Relaxed crystal structures

Ti7SnNb8Sb8O48 (P1), relaxed in r2SCANh:
{"group": "P1", "cell": {"a": 10.359, "b": 10.131, "c": 11.03, "alpha": 116.09, "beta": 117.74, "gamma": 65.04}, "sites": [["Sn", "1a", 0.8878, 0.225, 0.9631], ["Ti", "1a", 0.8527, 0.5303, 0.5345], ["Ti", "1a", 0.3976, 0.7207, 0.9663], ["Ti", "1a", 0.3554, 0.0305, 0.5325], ["Ti", "1a", 0.6458, 0.9701, 0.4654], ["Ti", "1a", 0.6005, 0.2801, 0.0385], ["Ti", "1a", 0.1454, 0.4708, 0.4644], ["Ti", "1a", 0.1025, 0.7801, 0.0347], ["Nb", "1a", 0.2304, 0.4127, 0.7943], ["Nb", "1a", 0.516, 0.3401, 0.7027], ["Nb", "1a", 0.7294, 0.9104, 0.794], ["Nb", "1a", 0.0189, 0.8373, 0.7047], ["Nb", "1a", 0.9839, 0.1616, 0.2986], ["Nb", "1a", 0.2669, 0.0888, 0.1993], ["Nb", "1a", 0.4793, 0.6621, 0.2946], ["Nb", "1a", 0.7674, 0.5911, 0.2078], ["Sb", "1a", 0.8019, 0.5496, 0.8468], ["Sb", "1a", 0.9483, 0.2028, 0.648], ["Sb", "1a", 0.3022, 0.0466, 0.848], ["Sb", "1a", 0.4432, 0.7057, 0.65], ["Sb", "1a", 0.5559, 0.2971, 0.3524], ["Sb", "1a", 0.6983, 0.9522, 0.1535], ["Sb", "1a", 0.0544, 0.7969, 0.3488], ["Sb", "1a", 0.1993, 0.4505, 0.1529], ["O", "1a", 0.9026, 0.8257, 0.952], ["O", "1a", 0.8456, 0.9216, 0.5465], ["O", "1a", 0.128, 0.5596, 0.9112], ["O", "1a", 0.6226, 0.1907, 0.5905], ["O", "1a", 0.6503, 0.3032, 0.8916], ["O", "1a", 0.1023, 0.4483, 0.6104], ["O", "1a", 0.8689, 0.0155, 0.8239], ["O", "1a", 0.8811, 0.7257, 0.6699], ["O", "1a", 0.8871, 0.304, 0.8213], ["O", "1a", 0.8647, 0.4492, 0.6739], ["O", "1a", 0.1546, 0.2388, 0.7561], ["O", "1a", 0.5963, 0.5103, 0.7423], ["O", "1a", 0.4027, 0.3271, 0.9535], ["O", "1a", 0.3467, 0.4231, 0.5475], ["O", "1a", 0.6292, 0.0608, 0.9116], ["O", "1a", 0.1217, 0.6896, 0.5873], ["O", "1a", 0.1485, 0.8016, 0.8894], ["O", "1a", 0.6007, 0.9472, 0.6097], ["O", "1a", 0.3698, 0.5223, 0.8306], ["O", "1a", 0.382, 0.2273, 0.6717], ["O", "1a", 0.3841, 0.801, 0.8246], ["O", "1a", 0.3654, 0.9474, 0.6752], ["O", "1a", 0.6521, 0.7387, 0.7554], ["O", "1a", 0.0949, 0.0107, 0.7415], ["O", "1a", 0.6535, 0.5776, 0.4519], ["O", "1a", 0.5975, 0.6725, 0.0472], ["O", "1a", 0.8795, 0.3094, 0.4139], ["O", "1a", 0.3773, 0.9376, 0.0903], ["O", "1a", 0.3985, 0.0523, 0.3917], ["O", "1a", 0.8485, 0.198, 0.1155], ["O", "1a", 0.6187, 0.773, 0.3294], ["O", "1a", 0.6309, 0.4775, 0.1702], ["O", "1a", 0.6365, 0.0526, 0.327], ["O", "1a", 0.6139, 0.1995, 0.1765], ["O", "1a", 0.9047, 0.9892, 0.2594], ["O", "1a", 0.3503, 0.262, 0.2478], ["O", "1a", 0.1541, 0.0754, 0.4534], ["O", "1a", 0.1117, 0.1729, 0.0501], ["O", "1a", 0.3777, 0.8088, 0.412], ["O", "1a", 0.8767, 0.4477, 0.0941], ["O", "1a", 0.8993, 0.5519, 0.3902], ["O", "1a", 0.3513, 0.6979, 0.1104], ["O", "1a", 0.1186, 0.2736, 0.3301], ["O", "1a", 0.1302, 0.9773, 0.1689], ["O", "1a", 0.1368, 0.551, 0.3259], ["O", "1a", 0.1147, 0.6982, 0.1747], ["O", "1a", 0.4056, 0.4895, 0.2593], ["O", "1a", 0.8459, 0.7625, 0.2448]]}

AlTi8Nb8Sb7O48 (P1), relaxed in r2SCANh:
{"group": "P1", "cell": {"a": 10.404, "b": 10.056, "c": 11.009, "alpha": 115.98, "beta": 117.93, "gamma": 64.92}, "sites": [["Ti", "1a", 0.8974, 0.2201, 0.9655], ["Ti", "1a", 0.8589, 0.5242, 0.5318], ["Ti", "1a", 0.3985, 0.7143, 0.967], ["Ti", "1a", 0.3565, 0.0197, 0.5345], ["Ti", "1a", 0.6507, 0.962, 0.4667], ["Ti", "1a", 0.6075, 0.2712, 0.0342], ["Ti", "1a", 0.1497, 0.4634, 0.4645], ["Ti", "1a", 0.1085, 0.7715, 0.0357], ["Nb", "1a", 0.2341, 0.4066, 0.7955], ["Nb", "1a", 0.5195, 0.3271, 0.704], ["Nb", "1a", 0.7399, 0.8995, 0.7971], ["Nb", "1a", 0.0232, 0.833, 0.7059], ["Nb", "1a", 0.9846, 0.1535, 0.2929], ["Nb", "1a", 0.2715, 0.0826, 0.2067], ["Nb", "1a", 0.4857, 0.6538, 0.2967], ["Nb", "1a", 0.7696, 0.5826, 0.2028], ["Al", "1a", 0.7716, 0.5099, 0.7826], ["Sb", "1a", 0.9511, 0.2031, 0.6553], ["Sb", "1a", 0.3079, 0.0419, 0.8524], ["Sb", "1a", 0.4545, 0.6953, 0.6577], ["Sb", "1a", 0.5566, 0.2885, 0.3484], ["Sb", "1a", 0.7002, 0.9445, 0.1508], ["Sb", "1a", 0.0571, 0.7903, 0.3503], ["Sb", "1a", 0.199, 0.4472, 0.1502], ["O", "1a", 0.9106, 0.8191, 0.9564], ["O", "1a", 0.8502, 0.9162, 0.5479], ["O", "1a", 0.1336, 0.5513, 0.9143], ["O", "1a", 0.6257, 0.1817, 0.5894], ["O", "1a", 0.6512, 0.2944, 0.8896], ["O", "1a", 0.1051, 0.4415, 0.61], ["O", "1a", 0.8694, 0.0179, 0.8299], ["O", "1a", 0.8864, 0.7198, 0.6715], ["O", "1a", 0.8799, 0.3231, 0.8277], ["O", "1a", 0.873, 0.44, 0.6683], ["O", "1a", 0.1589, 0.2322, 0.7585], ["O", "1a", 0.5904, 0.5016, 0.7401], ["O", "1a", 0.4084, 0.3169, 0.9512], ["O", "1a", 0.348, 0.4136, 0.5452], ["O", "1a", 0.636, 0.0473, 0.9128], ["O", "1a", 0.1259, 0.6855, 0.5894], ["O", "1a", 0.1521, 0.7946, 0.8904], ["O", "1a", 0.607, 0.9348, 0.6116], ["O", "1a", 0.3717, 0.5163, 0.8301], ["O", "1a", 0.3827, 0.2182, 0.6701], ["O", "1a", 0.3875, 0.7954, 0.8265], ["O", "1a", 0.3732, 0.9427, 0.6804], ["O", "1a", 0.6751, 0.7119, 0.7713], ["O", "1a", 0.0997, 0.0081, 0.7494], ["O", "1a", 0.6578, 0.5695, 0.4532], ["O", "1a", 0.5981, 0.6705, 0.0491], ["O", "1a", 0.882, 0.3027, 0.4075], ["O", "1a", 0.3717, 0.9354, 0.0876], ["O", "1a", 0.402, 0.0447, 0.3904], ["O", "1a", 0.8559, 0.1929, 0.1082], ["O", "1a", 0.622, 0.7666, 0.3302], ["O", "1a", 0.6349, 0.469, 0.1699], ["O", "1a", 0.6384, 0.0434, 0.3249], ["O", "1a", 0.619, 0.1917, 0.1757], ["O", "1a", 0.9066, 0.9824, 0.2561], ["O", "1a", 0.3499, 0.2534, 0.2427], ["O", "1a", 0.1573, 0.0684, 0.4527], ["O", "1a", 0.096, 0.1703, 0.0461], ["O", "1a", 0.3811, 0.8013, 0.412], ["O", "1a", 0.8744, 0.4379, 0.0882], ["O", "1a", 0.9027, 0.5469, 0.3889], ["O", "1a", 0.3559, 0.6906, 0.1114], ["O", "1a", 0.1223, 0.2661, 0.3285], ["O", "1a", 0.1349, 0.9705, 0.1708], ["O", "1a", 0.1391, 0.5449, 0.325], ["O", "1a", 0.1193, 0.6922, 0.1772], ["O", "1a", 0.4072, 0.4815, 0.2566], ["O", "1a", 0.8501, 0.7548, 0.2435]]}
